Relaxed surfaces of Zr2PtSnLi2IrAl (R3m)

Miller indices refer to the conventional cell with roughly a = 4.5 Å, c = 22.0 Å. A slab's termination, or an adsorbate's site, needn't be the most stable one. Unless it was free, the lattice is the bulk crystal's, which may come from another functional.

A (0001) slab (2 Al, 2 Ir, 4 Li, 2 Pt, 2 Sn and 4 Zr atoms), relaxed in r2SCAN with the first 6 atoms held:
16
Lattice="4.5243 0 0 -2.2622 3.9182 0 0 0 28.8595" pbc="T T F"
Al 0 2.612 12.102
Pt 0 0 13.024
Zr 2.262 1.306 13.967
Li 0 2.612 14.893
Sn 0 0 15.856
Ir 2.262 1.306 16.81
Li 0 0 7.421
Sn 2.262 1.306 8.584
Ir 0 2.612 9.454
Zr 0 0 10.305
Li 2.262 1.306 11.282
Zr 0 2.612 17.717
Li 0 0 18.591
Al 2.262 1.306 19.585
Pt 0 2.612 20.404
Zr 0 0 21.313

A (11-20) slab (5 Al, 5 Ir, 10 Li, 5 Pt, 5 Sn and 10 Zr atoms), relaxed in r2SCAN with the first 8 atoms held:
40
Lattice="7.8364 0 0 2.6121 7.3927 0 0 0 24.0487" pbc="T T F"
Li 5.224 0.908 12.024
Al 2.612 1.782 12.024
Pt 7.836 2.705 12.024
Zr 5.224 3.647 12.024
Li 2.612 4.573 12.024
Sn 7.836 5.537 12.024
Ir 5.224 6.49 12.024
Zr 2.612 7.389 12.024
Li 1.708 3.817 6.046
Li 4.454 0.49 6.184
Sn 7.788 5.494 7.366
Al 2.45 1.698 7.581
Zr 5.109 3.623 7.554
Zr 10.359 7.291 7.554
Pt 7.735 2.643 7.735
Ir 5.18 6.48 7.7
Zr 3.952 0.007 9.685
Zr 1.352 3.7 9.678
Li 6.555 4.579 9.744
Li 1.277 0.913 9.825
Al 6.49 1.763 9.764
Pt 3.941 2.721 9.798
Sn 3.893 5.517 9.797
Ir 9.171 6.516 9.769
Li 1.277 0.913 14.224
Al 6.49 1.763 14.284
Pt 3.941 2.721 14.251
Li 6.555 4.579 14.305
Sn 3.893 5.517 14.251
Ir 9.171 6.516 14.28
Zr 3.952 0.007 14.363
Zr 1.352 3.7 14.371
Pt 7.735 2.643 16.314
Ir 5.18 6.48 16.348
Al 2.45 1.698 16.468
Zr 5.109 3.623 16.495
Zr 10.359 7.291 16.494
Sn 7.788 5.494 16.683
Li 4.454 0.49 17.865
Li 1.708 3.817 18.002

A (01-12) slab (3 Al, 3 Ir, 6 Li, 3 Pt, 3 Sn and 6 Zr atoms), relaxed in r2SCAN with the first 8 atoms held:
24
Lattice="4.5243 0 0 0 7.8406 0 0 0 25.1705" pbc="T T F"
Zr 2.262 1.264 11.194
Zr 0 5.226 11.209
Ir 2.262 3.944 12.141
Pt 0 7.78 12.112
Al 2.262 6.475 13.036
Sn 0 2.61 13.055
Li 2.262 1.266 13.966
Li 0 5.216 13.976
Zr 2.262 6.507 7.549
Zr 0 2.594 7.56
Pt 2.262 1.229 8.478
Ir 0 5.266 8.496
Al 0 7.795 9.215
Sn 2.262 3.907 9.277
Li 0 2.572 10.306
Li 2.262 6.524 10.305
Zr 2.262 3.906 14.926
Zr 0 7.815 14.941
Pt 2.262 6.452 15.79
Ir 0 2.682 15.864
Al 0 5.187 16.462
Sn 2.262 1.299 16.688
Li 2.262 3.9 17.732
Li 0 0.02 17.822

A (01-15) slab (4 Al, 4 Ir, 8 Li, 4 Pt, 4 Sn and 8 Zr atoms), relaxed in r2SCAN with the first 12 atoms held:
32
Lattice="4.5243 0 0 2.2622 9.8639 0 0 0 26.3712" pbc="T T F"
Sn 4.524 4.15 11.168
Li 2.262 2.563 11.509
Zr 4.524 1.004 11.875
Pt 4.524 9.297 12.23
Al 2.262 7.741 12.598
Li 4.524 6.221 12.998
Zr 2.262 4.673 13.373
Ir 4.524 3.135 13.757
Sn 2.262 1.556 14.105
Li 2.262 9.833 14.446
Zr 4.524 8.274 14.812
Pt 2.262 6.703 15.166
Li 4.525 5.627 7.113
Zr 4.524 0.02 7.595
Sn 2.262 6.731 8.116
Ir 4.525 8.475 8.121
Zr 2.262 3.707 8.971
Pt 4.524 2.033 9.367
Al 2.262 0.587 9.64
Li 2.262 8.781 10.11
Zr 4.524 7.203 10.374
Ir 2.262 5.701 10.856
Al 4.524 5.23 15.521
Li 2.262 3.712 15.8
Zr 4.524 2.07 16.31
Ir 2.262 0.616 16.711
Sn 2.262 8.81 17.105
Zr 2.262 5.786 17.676
Pt 4.524 4.187 17.837
Al 2.262 2.806 18.163
Li 4.524 8.466 18.545
Li 4.523 1.163 18.953
